Relaxed surfaces of BiTe2Sb4 (R-3m)

Miller indices refer to the conventional cell with roughly a = 4.3 Å, c = 42.2 Å. A slab's termination, or an adsorbate's site, needn't be the most stable one. Unless it was free, the lattice is the bulk crystal's, which may come from another functional.

A (20-25) slab (6 Bi, 24 Sb and 12 Te atoms), relaxed in r2SCAN+D4 with the first 16 atoms held:
42
Lattice="4.2864 0 0 -2.1432 28.8077 0 0 0 25.1189" pbc="T T F"
Te 2.143 2.134 10.638
Te 2.143 12.668 10.855
Sb 2.143 23.11 11.093
Sb 0 4.716 11.337
Bi 0 14.802 11.653
Sb 0 24.889 11.969
Sb 2.143 6.495 12.213
Te 2.143 16.937 12.451
Te 2.143 27.47 12.668
Sb 0 9.105 12.906
Sb 0 19.518 13.15
Bi 2.143 0.797 13.466
Sb 2.143 10.884 13.782
Sb 2.143 21.297 14.026
Te 0 2.932 14.263
Te 0 13.465 14.481
Te 0 11.225 7.384
Sb 0 21.702 7.646
Sb 2.143 3.339 8.092
Bi 2.143 13.409 8.072
Sb 2.143 23.532 8.239
Sb 0 5.254 8.494
Te 0 15.688 8.815
Te 0 26.43 9.341
Sb 2.143 7.872 9.559
Sb 2.143 18.364 9.654
Bi 2.143 28.527 9.802
Sb 0 9.807 9.904
Sb 0 20.218 10.153
Sb 0 24.19 14.966
Sb 2.143 5.793 15.215
Bi 2.143 15.88 15.317
Sb 2.143 26.043 15.465
Sb 0 7.728 15.56
Te 0 17.977 15.778
Te 0 28.719 16.303
Sb 2.143 10.346 16.625
Sb 2.143 20.875 16.88
Bi 0 2.191 17.047
Sb 0 12.26 17.026
Sb 0 22.705 17.473
Te 2.143 4.375 17.734

A (1 0 -1 22) slab (7 Bi, 28 Sb and 14 Te atoms), relaxed in r2SCAN+D4 with the first 17 atoms held:
49
Lattice="4.2864 0 0 0 30.6423 0 0 0 26.9487" pbc="T T F"
Sb 0 0.343 11.7
Sb 0 5.842 11.84
Bi 2.143 18.413 11.77
Te 2.143 23.689 12.343
Sb 2.143 29.174 12.509
Sb 0 10.95 12.736
Te 0 16.436 12.902
Sb 2.143 3.64 13.404
Sb 2.143 9.139 13.544
Bi 0 21.711 13.474
Te 0 26.986 14.047
Sb 0 1.83 14.213
Sb 2.143 14.248 14.44
Te 2.143 19.733 14.606
Sb 0 6.938 15.109
Sb 0 12.437 15.249
Bi 2.143 25.009 15.179
Te 0 13.736 7.331
Sb 2.143 1.191 7.798
Sb 0 24.433 8.529
Bi 2.143 11.935 8.604
Sb 0 30.218 8.849
Te 2.143 17.25 8.987
Sb 0 4.522 9.313
Sb 2.143 22.786 9.594
Te 0 9.93 9.922
Bi 0 15.294 9.951
Sb 2.143 27.727 10.005
Sb 2.143 2.789 10.167
Te 0 20.338 10.685
Sb 0 26.021 10.911
Sb 2.143 7.659 11.074
Te 2.143 13.266 11.183
Te 2.143 30.156 15.765
Sb 2.143 5.121 15.875
Sb 0 17.401 16.038
Te 0 23.084 16.264
Sb 2.143 9.991 16.782
Sb 2.143 15.695 16.944
Te 0 2.85 17.027
Bi 0 28.128 16.998
Sb 2.143 20.636 17.355
Sb 0 8.257 17.636
Te 2.143 26.172 17.962
Sb 0 13.204 18.1
Bi 2.143 0.845 18.345
Sb 0 18.989 18.42
Sb 2.143 11.589 19.151
Te 0 29.686 19.617

A (1 0 -1 13) slab (5 Bi, 20 Sb and 10 Te atoms), relaxed in r2SCAN+D4 with the first 13 atoms held:
35
Lattice="4.2864 0 0 -2.1432 21.3695 0 0 0 25.9308" pbc="T T F"
Sb 2.143 14.033 11.018
Te 0 2.413 11.147
Sb 0 12.081 11.37
Sb 0 21.29 12.117
Te 2.143 9.589 12.34
Sb 2.143 19.339 12.469
Bi 0 7.398 12.965
Sb 0 16.827 13.461
Te 2.143 5.207 13.591
Sb 2.143 14.876 13.813
Sb 0 2.715 14.561
Te 0 12.383 14.783
Sb 2.143 0.763 14.913
Te 2.144 3.788 7.427
Sb 0 15.664 7.517
Sb 2.142 13.834 8.082
Bi 0.002 1.628 8.343
Sb 0 11.063 8.723
Te 0 20.892 9.04
Sb 2.142 9.245 9.494
Sb 2.144 18.423 9.748
Te 0.002 6.709 9.893
Bi 2.144 4.565 10.216
Sb -0.001 16.555 10.246
Bi 2.142 10.231 15.715
Sb 2.144 19.611 15.685
Te -0.002 8.087 16.038
Sb -0.001 17.743 16.183
Sb 2.145 5.551 16.437
Te 2.143 15.274 16.89
Sb 0 3.733 17.207
Bi -0.002 13.168 17.588
Sb 2.144 0.963 17.849
Sb 2.144 20.502 18.414
Te 2.142 11.008 18.503

A (1 1 -2 18) slab (7 Bi, 28 Sb and 14 Te atoms), relaxed in r2SCAN+D4:
49
Lattice="7.4242 0 0 2.4747 19.0594 0 0 0 25.4959" pbc="T T F"
Sb 5.059 7.028 7.655
Te 3.015 18.345 7.881
Sb 7.42 2.078 7.952
Te 5.907 12.468 8.219
Bi 4.946 15.299 8.365
Sb 7.097 8.843 8.543
Sb 1.183 6.43 8.804
Sb 2.339 3.225 9.221
Sb 3.737 0.702 9.275
Bi 8.588 13.511 9.594
Te 7.272 16.524 9.706
Sb 5.11 5.07 9.82
Te 2.384 10.759 9.814
Sb 3.529 7.519 9.972
Sb 6.099 1.803 10.482
Sb 2.513 18.3 10.729
Te 3.585 14.958 10.881
Bi 4.898 12.033 11.01
Sb 7.384 6.017 11.336
Te 6.215 9.278 11.292
Sb 2.547 0.235 11.822
Sb 1.284 3.49 11.911
Te 7.428 13.453 12.271
Sb 6.19 16.669 12.392
Bi 8.662 10.645 12.748
Sb 3.709 4.621 13.104
Te 2.471 7.837 13.224
Sb 8.615 17.8 13.585
Sb 4.877 1.996 13.674
Te 3.684 12.012 14.203
Sb 2.515 15.273 14.16
Bi 5.001 9.257 14.486
Te 6.314 6.332 14.615
Sb 7.386 2.99 14.767
Sb 1.325 0.428 15.013
Sb 6.37 13.771 15.524
Te 7.515 10.531 15.682
Sb 4.789 16.22 15.676
Te 2.627 4.766 15.79
Bi 1.311 7.779 15.902
Sb 3.687 1.529 16.221
Sb 7.56 18.065 16.274
Sb 8.716 14.86 16.692
Sb 2.802 12.447 16.953
Bi 4.953 5.991 17.131
Te 3.992 8.822 17.277
Sb 7.428 0.152 17.544
Te 6.884 2.945 17.615
Sb 4.84 14.262 17.841

A (10-17) slab (4 Bi, 16 Sb and 8 Te atoms), relaxed in r2SCAN+D4 with the first 14 atoms held:
28
Lattice="4.2864 0 0 -2.1432 16.5204 0 0 0 24.2207" pbc="T T F"
Sb 0 1.053 10.391
Sb 0 5.714 10.428
Te 0 10.35 10.479
Bi 2.143 12.628 10.53
Sb 2.143 3.022 10.632
Te 0 14.906 10.58
Sb 2.143 7.682 10.669
Sb 2.143 2.999 13.552
Sb 2.143 7.66 13.589
Te 2.143 12.296 13.64
Te 0 0.332 13.741
Bi 0 14.574 13.691
Sb 0 4.968 13.793
Sb 0 9.629 13.83
Bi 0 10.306 7.549
Te 2.143 12.664 7.539
Sb 0 0.766 7.551
Sb 0 5.395 7.574
Te 2.143 8.134 7.627
Sb 2.143 3.484 7.72
Sb 0 15.329 7.701
Sb 2.143 7.197 16.501
Sb 2.143 11.873 16.52
Te 2.143 2.548 16.594
Sb 0 5.286 16.647
Bi 0 0.376 16.672
Sb 0 9.915 16.67
Te 0 14.538 16.682

A (2 0 -2 11) slab (7 Bi, 28 Sb and 14 Te atoms), relaxed in r2SCAN+D4 with the first 19 atoms held:
49
Lattice="4.2864 0 0 -2.1432 31.2549 0 0 0 26.087" pbc="T T F"
Sb 2.143 5.035 11.011
Te 0 7.708 11.092
Bi 2.143 9.969 11.373
Te 0 12.231 11.653
Sb 2.143 14.904 11.735
Sb 0 16.838 12.174
Sb 2.143 19.537 12.242
Sb 0 21.471 12.681
Te 2.143 24.144 12.763
Bi 0 26.405 13.043
Te 2.143 28.666 13.324
Sb 2.143 0.085 13.406
Sb 0 2.018 13.845
Sb 2.143 4.718 13.913
Sb 0 6.652 14.352
Te 2.143 9.325 14.434
Bi 0 11.586 14.714
Te 2.143 13.847 14.995
Sb 0 16.52 15.076
Sb 2.143 0.881 7.606
Sb 0 2.795 7.861
Te 2.143 5.703 8.038
Bi 0 7.885 8.177
Te 2.143 10.254 8.399
Sb 0 12.928 8.833
Sb 2.143 14.888 8.872
Sb 0 17.596 9.347
Sb 2.143 19.509 9.341
Bi 2.143 24.455 9.733
Te 0 22.224 9.831
Te 0 26.711 9.96
Sb 2.143 29.313 10.288
Sb 0 31.25 10.348
Sb 0 3.042 10.749
Sb 2.143 18.513 15.338
Sb 0 21.56 15.739
Sb 2.143 23.498 15.799
Te 0 26.099 16.127
Te 0 30.586 16.256
Bi 2.143 28.355 16.354
Sb 0 2.046 16.746
Sb 2.143 3.959 16.74
Sb 0 6.668 17.215
Sb 2.143 8.628 17.254
Te 0 11.302 17.688
Bi 2.143 13.67 17.91
Te 0 15.852 18.049
Sb 2.143 18.76 18.226
Sb 0 20.675 18.481

A (1 0 -1 16) slab (5 Bi, 20 Sb and 10 Te atoms), relaxed in r2SCAN+D4:
35
Lattice="4.2864 0 0 0 24.287 0 0 0 24.7466" pbc="T T F"
Te 0 16.904 7.369
Sb 2.143 0.331 7.767
Sb 0 8.331 7.99
Sb 2.143 6.444 8.323
Bi 2.143 14.863 8.387
Te 0 12.56 8.528
Sb 0 22.851 8.647
Sb 0 3.595 9.363
Te 2.143 20.078 9.486
Bi 0 17.988 10.097
Sb 2.143 1.826 10.171
Sb 2.143 11.2 10.465
Sb 0 9.214 10.742
Te 2.143 15.826 11.142
Sb 2.143 6.639 11.261
Te 0 23.457 11.413
Sb 0 4.795 11.945
Bi 2.143 21.34 12.373
Sb 0 13.599 12.802
Te 0 19.224 13.333
Sb 2.143 11.755 13.486
Te 2.143 2.568 13.605
Sb 0 9.18 14.005
Sb 2.143 7.194 14.281
Bi 0 0.405 14.65
Sb 2.143 16.568 14.575
Te 2.143 22.603 15.261
Sb 0 14.799 15.384
Sb 0 19.83 16.1
Te 0 5.833 16.219
Bi 2.143 3.531 16.359
Sb 2.143 11.949 16.424
Sb 0 10.063 16.756
Sb 2.143 18.063 16.98
Te 0 1.49 17.377

A (1 0 -1 16) slab (8 Bi, 32 Sb and 16 Te atoms), relaxed in r2SCAN+D4:
56
Lattice="4.2864 0 0 0 24.287 0 0 0 31.1971" pbc="T T F"
Te 0 17.027 7.181
Sb 2.143 0.574 7.827
Bi 2.143 14.961 8.243
Sb 0 7.866 8.383
Sb 0 23.024 8.54
Te 0 12.802 8.866
Sb 2.143 6.105 9.134
Te 2.143 20.271 9.198
Sb 0 3.542 9.885
Bi 0 18.195 9.885
Sb 2.143 10.796 10.293
Sb 2.143 1.695 10.444
Sb 0 8.954 11.028
Te 2.143 16.075 10.952
Te 0 23.409 11.36
Sb 2.143 6.542 12.058
Sb 0 13.753 12.143
Bi 2.143 21.159 12.169
Sb 0 4.597 12.571
Sb 2.143 11.935 12.905
Te 0 19.136 13.112
Te 2.143 2.214 13.752
Sb 0 9.565 14.275
Sb 2.143 16.682 14.31
Bi 0 0.015 14.636
Sb 0 14.833 14.855
Sb 2.143 7.721 14.953
Te 2.143 22.197 15.198
Te 0 5.274 15.999
Sb 0 19.75 16.244
Sb 2.143 12.639 16.342
Bi 2.143 3.17 16.561
Sb 0 10.79 16.887
Sb 2.143 17.907 16.922
Te 0 0.97 17.445
Te 2.143 8.335 18.086
Sb 0 15.537 18.292
Sb 2.143 22.874 18.626
Bi 0 6.312 19.028
Sb 2.143 13.719 19.054
Sb 0 20.929 19.139
Te 2.143 4.063 19.837
Te 0 11.396 20.245
Sb 2.143 18.517 20.169
Sb 0 1.489 20.753
Sb 0 16.675 20.904
Bi 2.143 9.276 21.312
Sb 2.143 23.929 21.312
Te 0 7.2 21.999
Sb 0 21.367 22.063
Te 2.143 14.669 22.331
Sb 2.143 4.447 22.657
Sb 2.143 19.606 22.814
Bi 0 12.51 22.954
Sb 0 2.611 23.37
Te 2.143 10.445 24.016

A (1 0 -1 19) slab (12 Bi, 48 Sb and 24 Te atoms), relaxed in r2SCAN+D4:
84
Lattice="8.5728 0 0 -2.1432 27.3975 0 0 0 25.8963" pbc="T T F"
Bi 6.424 27.167 7.783
Sb 4.288 19.967 7.937
Sb -0.003 19.944 7.976
Te 0.002 5.107 8.084
Te 4.285 5.157 8.111
Sb 2.152 12.65 8.214
Sb 6.42 12.655 8.218
Te 0.119 25.515 8.442
Te 4.164 25.505 8.45
Sb 2.171 18.263 8.885
Sb 6.401 18.256 8.882
Sb -0.001 10.916 9.14
Sb 4.287 10.898 9.123
Bi 2.21 3.147 9.264
Bi 6.364 3.151 9.268
Sb 6.438 23.093 9.568
Sb 2.137 22.972 9.683
Sb 0.002 15.767 9.788
Sb 4.285 15.835 9.94
Te 2.142 8.378 10.044
Te 6.432 8.377 10.045
Te 4.291 1.096 10.261
Te -0.003 1.164 10.319
Sb 4.334 21.301 10.444
Sb -0.047 21.29 10.475
Bi 0.002 6.332 10.712
Sb 2.151 14.073 10.66
Sb 6.422 14.078 10.665
Bi 4.286 6.355 10.775
Sb 4.266 26.144 11.297
Sb 0.021 26.158 11.295
Sb 6.419 18.949 11.729
Sb 2.154 18.966 11.719
Te 2.144 4.298 11.939
Te 6.43 4.302 11.944
Te 0.001 11.639 11.894
Te 4.286 11.609 11.893
Sb 6.438 24.369 12.107
Sb 2.137 24.368 12.152
Sb 0.007 17.122 12.323
Sb 4.278 17.128 12.571
Bi 2.135 9.557 12.949
Bi 6.438 9.556 12.948
Sb 4.295 1.984 13.325
Sb -0.007 1.991 13.574
Sb 4.293 22.141 13.744
Sb -0.008 22.141 13.79
Te -0.001 7.473 14.002
Te 4.287 7.503 14.003
Te 2.143 14.81 13.952
Te 6.429 14.814 13.957
Sb 6.419 0.147 14.177
Sb 2.154 0.163 14.168
Sb 2.164 20.366 14.599
Sb 6.408 20.352 14.601
Bi 4.287 12.758 15.122
Sb 2.151 5.034 15.231
Sb 6.421 5.039 15.236
Bi -0.002 12.78 15.184
Sb 6.477 25.22 15.422
Sb 2.095 25.209 15.453
Te 0.003 17.948 15.577
Te 4.282 18.017 15.635
Te 2.141 10.735 15.852
Te 6.431 10.734 15.852
Sb 4.288 3.277 15.956
Sb -0.002 3.345 16.108
Sb 4.292 23.538 16.214
Sb -0.008 23.417 16.329
Bi 2.209 15.961 16.629
Bi 6.362 15.965 16.632
Sb 0.001 8.197 16.756
Sb 4.285 8.214 16.773
Sb 6.402 0.849 17.011
Sb 2.172 0.856 17.014
Te 2.266 21.005 17.447
Te 6.311 20.995 17.455
Sb 2.152 6.457 17.678
Sb 6.42 6.463 17.682
Te -0.002 14.006 17.812
Te 4.288 13.955 17.786
Sb 6.432 26.566 17.92
Sb 2.141 26.543 17.96
Bi 0.005 19.343 18.113

A (2 0 -2 11) slab (14 Bi, 56 Sb and 28 Te atoms), relaxed in r2SCAN+D4 with the first 36 atoms held:
98
Lattice="8.5728 0 0 -2.1432 31.2549 0 0 0 26.1557" pbc="T T F"
Sb 2.143 6.551 10.934
Sb 6.43 6.551 10.934
Sb 0 8.485 11.373
Sb 4.286 8.485 11.373
Sb 2.143 11.184 11.441
Sb 6.43 11.184 11.441
Sb 0 13.118 11.88
Sb 4.286 13.118 11.88
Te 2.143 15.791 11.962
Te 6.43 15.791 11.962
Bi 0 18.052 12.242
Bi 4.286 18.052 12.242
Te 2.143 20.314 12.523
Te 6.43 20.314 12.523
Sb 0 22.987 12.604
Sb 4.286 22.987 12.604
Sb 2.143 24.92 13.043
Sb 6.43 24.92 13.043
Sb 0 27.62 13.112
Sb 4.286 27.62 13.112
Te 2.143 0.972 13.633
Te 6.43 0.972 13.633
Sb 2.143 29.554 13.551
Sb 6.43 29.554 13.551
Bi 0 3.233 13.913
Bi 4.286 3.233 13.913
Te 2.143 5.494 14.194
Te 6.43 5.494 14.194
Sb 0 8.167 14.275
Sb 4.286 8.167 14.275
Sb 2.143 10.101 14.714
Sb 6.43 10.101 14.714
Sb 0 12.801 14.783
Sb 4.286 12.801 14.783
Sb 2.143 14.735 15.222
Sb 6.43 14.735 15.222
Bi 6.426 31.048 7.186
Te 2.277 1.572 7.283
Te 6.291 1.574 7.284
Sb 0 4.516 7.926
Sb 4.287 4.607 7.901
Sb 2.117 6.516 8.05
Sb 6.458 6.516 8.05
Sb 0 9.232 8.529
Sb 4.286 9.221 8.533
Sb 2.146 11.141 8.568
Sb 6.427 11.14 8.568
Te 0 13.848 8.886
Te 4.287 13.852 8.876
Bi 2.146 16.004 9.047
Bi 6.427 16.006 9.048
Te 0 18.375 9.316
Te 4.286 18.361 9.307
Sb 2.125 21.022 9.737
Sb 6.449 21.017 9.736
Sb -0.002 22.96 9.675
Sb 4.289 22.998 9.779
Te 6.425 30.352 10.022
Sb 2.13 25.635 10.109
Sb 6.443 25.65 10.118
Sb 0.013 27.534 10.148
Sb 4.275 27.502 10.148
Bi 2.221 1.281 10.212
Bi 6.351 1.288 10.213
Te 2.145 30.345 10.449
Te 4.284 3.631 10.563
Te 0.001 3.651 10.605
Te 4.286 17.634 15.551
Te 0.002 17.655 15.593
Te -0.002 22.195 15.707
Bi 2.066 20.004 15.944
Bi 6.508 19.998 15.943
Sb 2.131 25.007 16.008
Sb 6.44 25.038 16.008
Sb 0.013 26.906 16.047
Sb 4.273 26.89 16.038
Te 4.291 22.188 16.134
Sb 2.161 0.264 16.418
Sb 6.41 0.268 16.419
Sb 6.427 29.543 16.377
Sb 2.145 29.58 16.48
Te 0 2.925 16.848
Te 4.286 2.911 16.84
Bi 2.141 5.281 17.108
Bi 6.432 5.28 17.108
Te -0.001 7.433 17.279
Te 4.286 7.437 17.27
Sb 2.141 10.145 17.588
Sb 6.432 10.145 17.588
Sb 0 12.065 17.623
Sb 4.286 12.054 17.626
Sb 2.17 14.769 18.105
Sb 6.402 14.77 18.106
Sb 4.286 16.77 18.23
Sb -0.001 16.678 18.255
Te 2.01 19.714 18.872
Te 6.568 19.711 18.872
Bi 4.29 21.492 18.969

A (01-15) slab (8 Bi, 32 Sb and 16 Te atoms), relaxed in r2SCAN+D4 with the first 22 atoms held:
56
Lattice="8.5728 0 0 2.1432 15.3681 0 0 0 28.0521" pbc="T T F"
Sb 2.143 7.039 11.677
Sb 6.43 7.039 11.677
Te 4.286 11.126 12.123
Te 8.573 11.126 12.123
Te 2.143 15.127 12.531
Te 6.43 15.127 12.531
Sb 2.143 3.846 12.977
Sb 6.43 3.846 12.977
Sb 4.286 7.959 13.434
Sb 8.573 7.959 13.434
Bi 2.143 12.379 14.026
Bi 6.43 12.379 14.026
Sb 2.143 1.431 14.618
Sb 6.43 1.431 14.618
Sb 4.286 5.545 15.075
Sb 8.573 5.545 15.075
Te 2.143 9.632 15.521
Te 6.43 9.632 15.521
Te 4.286 13.633 15.929
Te 8.573 13.633 15.929
Sb 4.286 2.351 16.375
Sb 8.573 2.351 16.375
Bi 8.563 0.469 7.283
Sb 2.101 4.19 7.842
Sb 6.468 4.179 7.859
Sb 8.558 7.725 8.198
Sb 4.3 7.758 8.188
Te 2.144 13.173 8.372
Te 6.43 12.846 8.603
Te 2.3 1.517 8.75
Te 6.278 1.512 8.785
Sb 4.281 5.132 9.531
Sb 8.576 5.15 9.618
Sb 2.139 9.03 9.633
Sb 6.433 9.075 9.664
Bi 4.391 13.682 10.557
Bi 8.47 13.68 10.554
Sb 8.573 2.62 11.433
Sb 4.282 2.696 11.424
Sb 2.147 6.694 16.628
Sb 6.429 6.77 16.619
Bi 4.181 11.076 17.495
Bi 8.676 11.079 17.498
Sb 8.57 0.315 18.388
Sb 4.29 0.36 18.419
Sb 6.426 4.24 18.434
Sb 2.148 4.258 18.521
Te 4.13 7.873 19.302
Te 8.724 7.878 19.267
Te 2.143 11.912 19.449
Te 6.429 11.585 19.681
Sb 2.13 1.632 19.864
Sb 6.444 1.665 19.854
Sb 4.329 5.201 20.21
Sb 8.534 5.212 20.194
Bi 6.439 8.922 20.769

A (2 1 -3 10) slab (8 Bi, 32 Sb and 16 Te atoms), relaxed in r2SCAN+D4:
56
Lattice="11.3407 0 0 1.6201 14.8248 0 0 0 24.7979" pbc="T T F"
Te 6.786 1.094 7.373
Sb 11.341 5.679 7.396
Sb 9.231 3.805 7.598
Bi 5.914 14.214 7.837
Te 3.569 11.994 7.969
Sb 12.106 9.895 8.232
Sb 7.319 5.775 8.559
Te 10.703 12.301 8.565
Sb 9.878 8.095 8.67
Te 2.514 1.53 8.754
Sb 4.989 4.076 8.86
Bi 1.738 14.14 8.946
Sb 5.782 8.713 9.64
Sb 8.1 10.223 9.678
Sb 0.89 4.841 9.939
Sb 3.363 6.286 9.938
Te 9.958 2.301 9.969
Bi 7.408 0.647 10.099
Te 6.666 13.323 10.521
Sb 4.106 10.887 10.618
Sb 1.702 9.288 10.889
Sb 8.133 5.352 11.247
Sb 10.545 6.903 11.203
Te 5.685 2.818 11.319
Bi 3.221 0.76 11.606
Te 2.349 13.779 11.832
Sb 11.34 11.28 12.138
Sb 6.403 7.465 12.339
Sb 8.988 9.573 12.459
Sb 4.051 5.758 12.66
Te 1.701 3.259 12.966
Bi 10.55 1.454 13.192
Te 9.705 14.22 13.479
Sb 4.846 10.135 13.594
Sb 7.258 11.686 13.551
Sb 2.348 7.75 13.909
Sb 11.285 6.151 14.18
Te 8.725 3.715 14.277
Bi 6.363 1.566 14.699
Te 5.433 14.737 14.829
Sb 12.028 10.752 14.86
Sb 3.16 12.196 14.859
Sb 7.291 6.815 15.12
Sb 9.609 8.325 15.157
Bi 2.312 2.898 15.852
Sb 10.402 12.962 15.938
Te 11.257 0.683 16.044
Sb 5.513 8.943 16.128
Te 4.688 4.737 16.232
Sb 8.071 11.263 16.239
Sb 3.285 7.143 16.566
Te 11.822 5.044 16.829
Bi 9.477 2.824 16.961
Sb 6.16 13.233 17.2
Te 6.985 1.119 17.425
Sb 4.05 11.359 17.402

A (21-37) slab (8 Bi, 32 Sb and 16 Te atoms), relaxed in r2SCAN+D4:
56
Lattice="11.3407 0 0 -5.6703 14.4437 0 0 0 24.1458" pbc="T T F"
Te 3.375 0.651 7.178
Te 4.254 11.116 7.34
Sb 7.857 5.061 7.39
Sb -0.706 7.17 7.449
Sb 1.377 9.084 7.412
Bi -4.791 13.381 7.404
Sb 5.72 3.21 7.537
Te 0.075 11.356 8.475
Te 10.488 0.982 8.579
Bi 2.5 13.177 8.599
Sb 1.625 3.474 8.741
Sb 3.978 5.144 8.75
Sb -2.426 9.015 8.687
Sb 6.622 7.33 8.888
Te 6.6 1.551 9.79
Sb 4.849 9.654 9.801
Sb 8.863 4.16 9.91
Bi -1.672 14.413 9.875
Sb 0.008 5.625 9.963
Sb 2.463 8.058 9.952
Te -3.981 12.205 9.97
Te 2.281 2.107 11.184
Bi 5.632 14.349 11.334
Sb 4.826 4.448 11.411
Sb 7.218 6.065 11.436
Sb -1.553 8.329 11.42
Sb 0.816 9.952 11.367
Te 3.238 12.422 11.384
Sb 3.173 6.433 12.725
Sb 5.742 8.697 12.71
Sb -3.206 10.314 12.735
Bi 7.329 0.413 12.812
Te 9.723 2.34 12.762
Sb 0.804 4.81 12.779
Te -0.661 12.655 12.962
Te 5.602 2.556 14.176
Sb -0.843 6.703 14.193
Sb 1.612 9.137 14.183
Sb 4.098 10.602 14.236
Bi 3.292 0.348 14.271
Sb 8.112 5.108 14.345
Te -4.98 13.211 14.355
Sb 6.339 7.431 15.258
Sb -2.358 9.617 15.396
Sb -0.004 11.288 15.405
Bi 10.46 1.584 15.547
Sb 4.046 5.747 15.459
Te 2.473 13.78 15.567
Te 1.545 3.405 15.671
Sb -4.1 11.551 16.609
Bi 6.411 1.38 16.742
Sb 0.244 5.677 16.734
Sb 2.326 7.592 16.697
Te 8.706 3.646 16.805
Sb 5.104 9.7 16.756
Te -1.755 14.111 16.968
